Relaxed structures from a DFT study of gaseous Ni(PMe3); name: (trimethylphosphine)nickel

They can include metastable forms and fragments. An ion may have rearranged or come apart. Learned potentials proposed many of the starting structures.

The neutral form of Ni(PMe3) (3 C, 9 H, 1 Ni and 1 P atoms, singlet), relaxed in ωB97X-D3(BJ):
14
pbc="F F F"
Ni -1.295 1 -2.148
C -0.041 -1.56 -0.498
P -0.323 0.249 -0.535
C -1.098 0.512 1.103
C 1.371 0.869 -0.219
H 0.548 -1.855 -1.379
H -1.008 -2.08 -0.546
H 0.493 -1.867 0.415
H -2.1 0.059 1.108
H -1.211 1.59 1.284
H -0.494 0.068 1.911
H 2.006 0.654 -1.091
H 1.812 0.402 0.676
H 1.34 1.96 -0.081

The cation of Ni(PMe3) (3 C, 9 H, 1 Ni and 1 P atoms, charge +1, doublet), relaxed in ωB97X-D3(BJ):
14
pbc="F F F"
Ni -1.315 1.023 -2.22
C -0.038 -1.595 -0.505
P -0.256 0.199 -0.432
C -1.129 0.524 1.119
C 1.403 0.887 -0.215
H 0.552 -1.867 -1.392
H -1.017 -2.092 -0.566
H 0.487 -1.946 0.396
H -2.13 0.07 1.09
H -1.237 1.608 1.27
H -0.566 0.099 1.963
H 2.021 0.665 -1.096
H 1.877 0.448 0.676
H 1.345 1.978 -0.089

The anion of Ni(PMe3) (3 C, 9 H, 1 Ni and 1 P atoms, charge -1, doublet), relaxed in ωB97X-D3(BJ):
14
pbc="F F F"
Ni 0.93 -1.31 3.118
C 1.48 0.315 -0.652
P -0.308 0.448 -1.06
C -0.898 1.309 0.454
C -0.836 -1.266 -0.655
H 1.631 -0.113 0.353
H 1.982 -0.322 -1.398
H 1.943 1.315 -0.693
H -2 1.34 0.455
H -0.548 0.797 1.367
H -0.529 2.347 0.456
H -0.423 -1.965 -1.4
H -1.934 -1.333 -0.697
H -0.491 -1.562 0.351
